Relaxed structures: P-3m1 MgBe2N2(0001) on F-43m InSb(111)A

9 cells of MgBe2N2(0001) on 4 of InSb(111)A, with [2-1-10] along [10-1]; the film is strained by +4.8% and +4.8% in the plane and −1.3% along its normal. The learned potential PET-MAD placed the film on the substrate, for up to three pairs of terminations. DFT then relaxed up to 6 Å on each side of the interface, with the rest of the substrate held and the rest of the film rigid, and the same atoms of each slab alone.

The interface (72 Be, 24 In, 36 Mg, 72 N and 24 Sb atoms), relaxed in r2SCAN+rVV10:
228
Lattice="9.2313 0 0 -4.6157 7.9946 0 0 0 56" pbc="T T F"
In 9.188 0.015 6.578
Sb -2.288 3.994 9.111
Sb 2.289 3.996 9.116
Sb 0.003 7.962 9.112
Sb 4.62 7.984 9.516
In 2.422 1.385 10.173
In 6.815 1.385 10.173
In 4.617 5.19 10.171
In -0.002 5.319 10.159
Sb 2.308 1.332 13.026
Sb 6.923 1.332 13.026
Sb 0 5.33 13.026
Sb 4.616 5.33 13.026
In 0 2.665 13.968
In 4.616 2.665 13.968
In -2.308 6.662 13.968
In 2.308 6.662 13.968
Sb 0 2.665 16.795
Sb 4.616 2.665 16.795
Sb -2.308 6.662 16.795
Sb 2.308 6.662 16.795
In 0 0 17.737
In 4.616 0 17.737
In -2.308 3.997 17.737
In 2.308 3.997 17.737
Sb 0 0 20.563
Sb 4.616 0 20.563
Sb -2.308 3.997 20.563
Sb 2.308 3.997 20.563
In 2.308 1.332 21.506
In 6.923 1.332 21.506
In 0 5.33 21.506
In 4.616 5.33 21.506
Sb 2.301 1.342 24.317
Sb 6.929 1.336 24.32
Sb -0.015 5.345 24.323
Sb 4.609 5.342 24.317
In 4.616 2.673 25.23
In 0 2.688 25.265
In -2.316 6.674 25.277
In 2.292 6.661 25.265
Sb 0.003 2.3 28.086
Sb 4.635 2.664 28.097
Sb -2.723 6.911 28.09
Sb 2.633 6.86 28.084
In 2.108 4.125 28.454
In -2.089 4.172 28.481
In -0.035 7.734 28.479
Be 4.561 2.706 30.817
Be 2.933 0.067 30.924
Be 6.189 0.065 30.936
Be 1.459 2.622 30.927
Be 7.662 2.616 30.936
Be -0.046 5.366 30.893
Be 3.082 5.434 30.928
Be 6.033 5.436 30.924
Be 9.175 0.042 30.996
N -1.599 4.474 31.184
N 1.493 4.477 31.198
N -0.051 7.157 31.184
N 2.991 1.799 31.303
N 6.134 1.798 31.311
N 4.561 4.519 31.304
N -0.055 1.795 31.379
N -3.151 7.158 31.376
N 3.041 7.159 31.379
Mg 4.561 0.95 32.673
Mg -0.051 3.569 32.718
Mg 3.039 3.585 32.672
Mg 6.081 3.584 32.672
Mg -1.615 6.271 32.714
Mg 1.507 6.269 32.718
Mg 1.479 0.926 32.76
Mg 7.645 0.925 32.766
Mg 4.561 6.265 32.761
N 3.029 0.04 34.106
N 6.093 0.04 34.107
N 9.177 0.041 34.13
N 1.487 2.711 34.107
N 4.561 2.706 34.099
N 7.635 2.712 34.107
N -0.055 5.371 34.077
N 3.019 5.365 34.107
N 6.103 5.365 34.106
Be -0.054 1.82 34.599
Be 3.033 1.823 34.584
Be 6.09 1.823 34.585
Be -1.604 4.476 34.581
Be 1.496 4.475 34.582
Be 4.561 4.471 34.584
Be -3.13 7.146 34.598
Be 3.021 7.145 34.599
Be -0.055 7.16 34.581
Be 3.023 0.04 35.835
Be 6.1 0.04 35.835
Be 9.177 0.04 35.835
Be 1.484 2.705 35.835
Be 4.561 2.705 35.835
Be 7.638 2.705 35.835
Be -0.054 5.37 35.835
Be 3.023 5.37 35.835
Be 6.1 5.37 35.835
N -0.054 1.817 36.322
N 3.023 1.817 36.322
N 6.1 1.817 36.322
N -1.593 4.482 36.322
N 1.484 4.482 36.322
N 4.561 4.482 36.322
N -3.131 7.147 36.322
N -0.054 7.147 36.322
N 3.023 7.147 36.322
Mg 1.484 0.929 37.704
Mg 4.561 0.929 37.704
Mg 7.638 0.929 37.704
Mg -0.054 3.594 37.704
Mg 3.023 3.594 37.704
Mg 6.1 3.594 37.704
Mg -1.593 6.259 37.704
Mg 1.484 6.259 37.704
Mg 4.561 6.259 37.704
N 3.023 0.04 39.085
N 6.1 0.04 39.085
N 9.177 0.04 39.085
N 1.484 2.705 39.085
N 4.562 2.705 39.085
N 7.639 2.705 39.085
N -0.054 5.37 39.085
N 3.023 5.37 39.085
N 6.1 5.37 39.085
Be -0.054 1.817 39.572
Be 3.023 1.817 39.572
Be 6.1 1.817 39.572
Be -1.593 4.482 39.572
Be 1.485 4.482 39.572
Be 4.562 4.482 39.572
Be -3.131 7.147 39.572
Be -0.054 7.147 39.572
Be 3.023 7.147 39.572
Be 3.023 0.04 40.823
Be 6.1 0.04 40.823
Be 9.177 0.04 40.823
Be 1.484 2.705 40.823
Be 4.561 2.705 40.823
Be 7.638 2.705 40.823
Be -0.054 5.37 40.823
Be 3.023 5.37 40.823
Be 6.1 5.37 40.823
N -0.054 1.817 41.31
N 3.023 1.817 41.31
N 6.1 1.817 41.31
N -1.593 4.482 41.31
N 1.484 4.482 41.31
N 4.561 4.482 41.31
N -3.131 7.147 41.31
N -0.054 7.147 41.31
N 3.023 7.147 41.31
Mg 1.484 0.929 42.692
Mg 4.561 0.929 42.692
Mg 7.638 0.929 42.692
Mg -0.054 3.594 42.692
Mg 3.023 3.594 42.692
Mg 6.1 3.594 42.692
Mg -1.593 6.259 42.692
Mg 1.484 6.259 42.692
Mg 4.561 6.259 42.692
N 3.023 0.04 44.073
N 6.1 0.04 44.073
N 9.177 0.04 44.073
N 1.484 2.705 44.073
N 4.562 2.705 44.073
N 7.639 2.705 44.073
N -0.054 5.37 44.073
N 3.023 5.37 44.073
N 6.1 5.37 44.073
Be -0.054 1.817 44.56
Be 3.023 1.817 44.56
Be 6.1 1.817 44.56
Be -1.593 4.482 44.56
Be 1.485 4.482 44.56
Be 4.562 4.482 44.56
Be -3.131 7.147 44.56
Be -0.054 7.147 44.56
Be 3.023 7.147 44.56
Be 3.02 0.041 45.805
Be 6.097 0.041 45.805
Be 9.174 0.041 45.805
Be 1.481 2.706 45.805
Be 4.558 2.706 45.805
Be 7.635 2.706 45.805
Be -0.058 5.371 45.805
Be 3.019 5.371 45.805
Be 6.097 5.371 45.805
N -0.057 1.817 46.285
N 3.02 1.817 46.285
N 6.097 1.817 46.285
N -1.595 4.481 46.285
N 1.482 4.481 46.285
N 4.559 4.481 46.285
N -3.134 7.146 46.285
N -0.057 7.146 46.285
N 3.02 7.146 46.285
Mg 1.483 0.929 47.675
Mg 4.561 0.929 47.675
Mg 7.638 0.929 47.675
Mg -0.055 3.594 47.675
Mg 3.022 3.594 47.675
Mg 6.099 3.594 47.675
Mg -1.594 6.259 47.675
Mg 1.483 6.259 47.675
Mg 4.561 6.259 47.675
N 3.019 0.041 49.116
N 6.096 0.041 49.116
N 9.173 0.041 49.116
N 1.48 2.706 49.116
N 4.558 2.706 49.116
N 7.635 2.706 49.116
N -0.058 5.37 49.116
N 3.019 5.37 49.116
N 6.096 5.37 49.116
Be -0.057 1.817 49.448
Be 3.02 1.817 49.448
Be 6.097 1.817 49.448
Be -1.596 4.482 49.448
Be 1.481 4.482 49.448
Be 4.559 4.482 49.448
Be -3.134 7.147 49.448
Be -0.057 7.147 49.448
Be 3.02 7.147 49.448

The strained slab of P-3m1 MgBe2N2(0001) alone (72 Be, 36 Mg and 72 N atoms), relaxed in r2SCAN+rVV10:
180
Lattice="9.2313 0 0 -4.6157 7.9946 0 0 0 32" pbc="T T F"
Be 3.023 0.041 6.748
Be 6.1 0.041 6.748
Be 9.177 0.041 6.748
Be 1.484 2.706 6.748
Be 4.561 2.706 6.748
Be 7.638 2.706 6.748
Be -0.054 5.371 6.748
Be 3.023 5.371 6.748
Be 6.1 5.371 6.748
N -0.054 1.817 7.08
N 3.023 1.817 7.08
N 6.1 1.818 7.08
N -1.592 4.482 7.08
N 1.485 4.482 7.08
N 4.562 4.482 7.08
N -3.131 7.147 7.08
N -0.054 7.147 7.08
N 3.023 7.147 7.08
Mg 1.485 0.929 8.519
Mg 4.562 0.929 8.519
Mg 7.639 0.929 8.519
Mg -0.054 3.594 8.519
Mg 3.023 3.594 8.519
Mg 6.1 3.594 8.519
Mg -1.593 6.259 8.519
Mg 1.484 6.259 8.519
Mg 4.562 6.259 8.519
N 3.022 0.041 9.905
N 6.099 0.041 9.905
N 9.177 0.041 9.905
N 1.484 2.706 9.905
N 4.561 2.706 9.905
N 7.638 2.706 9.905
N -0.055 5.371 9.905
N 3.022 5.371 9.905
N 6.099 5.371 9.905
Be -0.055 1.818 10.391
Be 3.022 1.818 10.391
Be 6.1 1.818 10.391
Be -1.593 4.483 10.391
Be 1.484 4.483 10.391
Be 4.561 4.483 10.391
Be -3.132 7.147 10.391
Be -0.055 7.147 10.391
Be 3.022 7.147 10.391
Be 3.022 0.041 11.636
Be 6.099 0.041 11.636
Be 9.176 0.041 11.636
Be 1.484 2.706 11.636
Be 4.561 2.706 11.636
Be 7.638 2.706 11.636
Be -0.055 5.371 11.636
Be 3.022 5.371 11.636
Be 6.099 5.371 11.636
N -0.055 1.818 12.123
N 3.022 1.818 12.123
N 6.099 1.818 12.123
N -1.593 4.483 12.123
N 1.484 4.483 12.123
N 4.561 4.483 12.123
N -3.132 7.147 12.123
N -0.055 7.147 12.123
N 3.022 7.147 12.123
Mg 1.484 0.93 13.505
Mg 4.561 0.93 13.505
Mg 7.638 0.93 13.505
Mg -0.055 3.595 13.505
Mg 3.022 3.595 13.505
Mg 6.099 3.595 13.505
Mg -1.593 6.259 13.505
Mg 1.484 6.259 13.505
Mg 4.561 6.259 13.505
N 3.023 0.041 14.886
N 6.1 0.041 14.886
N 9.177 0.041 14.886
N 1.484 2.706 14.886
N 4.561 2.706 14.886
N 7.638 2.706 14.886
N -0.055 5.371 14.886
N 3.023 5.371 14.886
N 6.1 5.371 14.886
Be -0.054 1.818 15.373
Be 3.023 1.818 15.373
Be 6.1 1.818 15.373
Be -1.593 4.483 15.373
Be 1.484 4.483 15.373
Be 4.561 4.483 15.373
Be -3.132 7.148 15.373
Be -0.055 7.148 15.373
Be 3.023 7.148 15.373
Be 3.022 0.041 16.624
Be 6.099 0.041 16.624
Be 9.176 0.041 16.624
Be 1.484 2.706 16.624
Be 4.561 2.706 16.624
Be 7.638 2.706 16.624
Be -0.055 5.371 16.624
Be 3.022 5.371 16.624
Be 6.099 5.371 16.624
N -0.055 1.818 17.111
N 3.022 1.818 17.111
N 6.099 1.818 17.111
N -1.593 4.483 17.111
N 1.484 4.483 17.111
N 4.561 4.483 17.111
N -3.132 7.147 17.111
N -0.055 7.147 17.111
N 3.022 7.147 17.111
Mg 1.484 0.93 18.492
Mg 4.561 0.93 18.492
Mg 7.638 0.93 18.492
Mg -0.055 3.595 18.492
Mg 3.022 3.595 18.492
Mg 6.099 3.595 18.492
Mg -1.593 6.259 18.492
Mg 1.484 6.259 18.492
Mg 4.561 6.259 18.492
N 3.023 0.041 19.874
N 6.1 0.041 19.874
N 9.177 0.041 19.874
N 1.484 2.706 19.874
N 4.561 2.706 19.874
N 7.638 2.706 19.874
N -0.055 5.371 19.874
N 3.023 5.371 19.874
N 6.1 5.371 19.874
Be -0.054 1.818 20.361
Be 3.023 1.818 20.361
Be 6.1 1.818 20.361
Be -1.593 4.483 20.361
Be 1.484 4.483 20.361
Be 4.561 4.483 20.361
Be -3.132 7.148 20.361
Be -0.055 7.148 20.361
Be 3.023 7.148 20.361
Be 3.019 0.042 21.606
Be 6.096 0.042 21.606
Be 9.173 0.042 21.606
Be 1.48 2.707 21.606
Be 4.558 2.707 21.606
Be 7.635 2.707 21.606
Be -0.058 5.372 21.606
Be 3.019 5.372 21.606
Be 6.096 5.372 21.606
N -0.057 1.817 22.086
N 3.02 1.817 22.086
N 6.097 1.817 22.086
N -1.596 4.482 22.086
N 1.481 4.482 22.086
N 4.558 4.482 22.086
N -3.135 7.147 22.086
N -0.057 7.147 22.086
N 3.02 7.147 22.086
Mg 1.483 0.93 23.475
Mg 4.56 0.93 23.475
Mg 7.637 0.93 23.475
Mg -0.056 3.595 23.475
Mg 3.021 3.595 23.475
Mg 6.099 3.595 23.475
Mg -1.594 6.26 23.475
Mg 1.483 6.26 23.475
Mg 4.56 6.26 23.475
N 3.018 0.041 24.917
N 6.096 0.041 24.917
N 9.173 0.041 24.917
N 1.48 2.706 24.917
N 4.557 2.706 24.917
N 7.634 2.706 24.917
N -0.059 5.371 24.917
N 3.018 5.371 24.917
N 6.096 5.371 24.917
Be -0.058 1.818 25.249
Be 3.02 1.818 25.249
Be 6.097 1.818 25.249
Be -1.596 4.483 25.249
Be 1.481 4.483 25.249
Be 4.558 4.483 25.249
Be -3.135 7.148 25.249
Be -0.058 7.148 25.249
Be 3.02 7.148 25.249

The interface (72 Be, 24 In, 36 Mg, 72 N and 24 Sb atoms), relaxed in r2SCAN+rVV10:
228
Lattice="9.2313 0 0 -4.6157 7.9946 0 0 0 56" pbc="T T F"
Sb 4.703 0.044 6.994
Sb 9.156 0.042 6.998
Sb 6.927 3.902 6.995
In 2.316 0.722 8.286
In 6.93 1.331 8.291
In -0.515 5.628 8.281
In 5.147 5.63 8.287
Sb 2.31 1.347 11.041
Sb 0.013 5.321 11.042
Sb 4.603 5.32 11.042
Sb 6.924 1.331 11.105
In 0 2.665 12
In 4.616 2.665 12
In -2.308 6.662 12
In 2.308 6.662 12
Sb 0 2.665 14.826
Sb 4.616 2.665 14.826
Sb -2.308 6.662 14.826
Sb 2.308 6.662 14.826
In 0 0 15.768
In 4.616 0 15.768
In -2.308 3.997 15.768
In 2.308 3.997 15.768
Sb 0 0 18.595
Sb 4.616 0 18.595
Sb -2.308 3.997 18.595
Sb 2.308 3.997 18.595
In 2.308 1.332 19.537
In 6.923 1.332 19.537
In 0 5.33 19.537
In 4.616 5.33 19.537
Sb 2.308 1.332 22.364
Sb 6.923 1.332 22.364
Sb 0 5.33 22.364
Sb 4.616 5.33 22.364
In 2.301 6.658 23.088
In 0.008 2.654 23.328
In -2.316 6.675 23.329
In 4.601 2.658 23.438
Sb 2.704 6.885 25.79
Sb 0.108 2.55 26.172
Sb -2.41 6.821 26.176
Sb 4.572 2.624 26.387
In -2.223 4.055 26.498
In 2.212 4.292 26.83
In 0.188 7.722 26.812
In 9.186 0.039 27.795
Sb 1.581 6.215 28.891
Be 3.37 7.231 30.189
Be -0.282 1.58 30.548
Be 5.84 1.572 30.525
Be -1.878 4.194 30.543
Be 4.326 4.197 30.52
Be 2.782 1.553 30.564
Be 1.127 4.091 30.556
Be -0.465 6.848 30.557
Be -3.339 6.884 30.559
N 1.278 0.682 30.942
N 4.313 0.656 30.89
N 7.461 0.713 30.906
N -0.343 3.285 30.885
N 2.769 3.332 30.887
N 5.835 3.318 30.852
N -1.896 5.977 30.891
N 4.394 6.034 30.893
N 1.001 5.855 30.957
Mg 2.754 5.165 32.213
Mg 1.278 7.721 32.216
Mg 4.311 2.439 32.333
Mg 7.401 2.417 32.321
Mg 5.838 5.122 32.321
Mg 1.254 2.42 32.359
Mg -0.364 5.069 32.35
Mg -1.846 7.794 32.363
Mg 4.333 7.782 32.375
N -0.299 1.551 33.715
N 2.779 1.554 33.712
N 5.856 1.55 33.697
N -1.849 4.21 33.701
N 1.228 4.214 33.699
N 4.314 4.221 33.695
N -3.378 6.883 33.715
N -0.308 6.875 33.7
N 2.77 6.877 33.686
Be 1.239 0.664 34.206
Be 4.334 0.653 34.181
Be 7.37 0.66 34.185
Be -0.299 3.319 34.196
Be 2.776 3.349 34.18
Be 5.855 3.328 34.186
Be -1.847 5.999 34.196
Be 1.232 5.989 34.176
Be 4.301 5.976 34.185
Be -0.304 1.55 35.434
Be 2.773 1.55 35.434
Be 5.85 1.55 35.434
Be -1.842 4.215 35.434
Be 1.235 4.215 35.434
Be 4.312 4.215 35.434
Be -3.381 6.88 35.434
Be -0.304 6.88 35.434
Be 2.773 6.88 35.434
N 1.235 0.662 35.921
N 4.312 0.662 35.921
N 7.389 0.662 35.921
N -0.304 3.326 35.921
N 2.773 3.326 35.921
N 5.85 3.326 35.921
N -1.842 5.991 35.921
N 1.235 5.991 35.921
N 4.312 5.991 35.921
Mg 1.235 2.438 37.303
Mg 4.312 2.438 37.303
Mg 7.389 2.438 37.303
Mg -0.304 5.103 37.303
Mg 2.773 5.103 37.303
Mg 5.851 5.103 37.303
Mg -1.842 7.768 37.303
Mg 1.235 7.768 37.303
Mg 4.312 7.768 37.303
N -0.303 1.55 38.684
N 2.774 1.55 38.684
N 5.851 1.55 38.684
N -1.842 4.215 38.684
N 1.235 4.215 38.684
N 4.312 4.215 38.684
N -3.381 6.88 38.684
N -0.303 6.88 38.684
N 2.774 6.88 38.684
Be 1.235 0.662 39.171
Be 4.312 0.662 39.171
Be 7.389 0.662 39.171
Be -0.303 3.327 39.171
Be 2.774 3.327 39.171
Be 5.851 3.327 39.171
Be -1.842 5.991 39.171
Be 1.235 5.991 39.171
Be 4.312 5.991 39.171
Be -0.304 1.55 40.422
Be 2.773 1.55 40.422
Be 5.85 1.55 40.422
Be -1.842 4.215 40.422
Be 1.235 4.215 40.422
Be 4.312 4.215 40.422
Be -3.381 6.88 40.422
Be -0.304 6.88 40.422
Be 2.773 6.88 40.422
N 1.235 0.662 40.909
N 4.312 0.662 40.909
N 7.389 0.662 40.909
N -0.304 3.326 40.909
N 2.773 3.326 40.909
N 5.85 3.326 40.909
N -1.842 5.991 40.909
N 1.235 5.991 40.909
N 4.312 5.991 40.909
Mg 1.235 2.438 42.291
Mg 4.312 2.438 42.291
Mg 7.389 2.438 42.291
Mg -0.304 5.103 42.291
Mg 2.773 5.103 42.291
Mg 5.851 5.103 42.291
Mg -1.842 7.768 42.291
Mg 1.235 7.768 42.291
Mg 4.312 7.768 42.291
N -0.303 1.55 43.672
N 2.774 1.55 43.672
N 5.851 1.55 43.672
N -1.842 4.215 43.672
N 1.235 4.215 43.672
N 4.312 4.215 43.672
N -3.381 6.88 43.672
N -0.303 6.88 43.672
N 2.774 6.88 43.672
Be 1.235 0.662 44.159
Be 4.312 0.662 44.159
Be 7.389 0.662 44.159
Be -0.303 3.327 44.159
Be 2.774 3.327 44.159
Be 5.851 3.327 44.159
Be -1.842 5.991 44.159
Be 1.235 5.991 44.159
Be 4.312 5.991 44.159
Be -0.307 1.551 45.404
Be 2.77 1.551 45.404
Be 5.847 1.551 45.404
Be -1.846 4.215 45.404
Be 1.232 4.215 45.404
Be 4.309 4.215 45.404
Be -3.384 6.88 45.404
Be -0.307 6.88 45.404
Be 2.77 6.88 45.404
N 1.232 0.661 45.884
N 4.309 0.661 45.884
N 7.386 0.661 45.884
N -0.306 3.326 45.884
N 2.771 3.326 45.884
N 5.848 3.326 45.884
N -1.845 5.991 45.884
N 1.232 5.991 45.884
N 4.309 5.991 45.884
Mg 1.234 2.439 47.273
Mg 4.311 2.439 47.273
Mg 7.388 2.439 47.273
Mg -0.305 5.104 47.273
Mg 2.773 5.104 47.273
Mg 5.85 5.104 47.273
Mg -1.843 7.768 47.273
Mg 1.234 7.768 47.273
Mg 4.311 7.768 47.273
N -0.308 1.55 48.715
N 2.769 1.55 48.715
N 5.847 1.55 48.715
N -1.846 4.215 48.715
N 1.231 4.215 48.715
N 4.308 4.215 48.715
N -3.385 6.88 48.715
N -0.308 6.88 48.715
N 2.769 6.88 48.715
Be 1.232 0.662 49.047
Be 4.309 0.662 49.047
Be 7.386 0.662 49.047
Be -0.307 3.327 49.047
Be 2.771 3.327 49.047
Be 5.848 3.327 49.047
Be -1.845 5.992 49.047
Be 1.232 5.992 49.047
Be 4.309 5.992 49.047
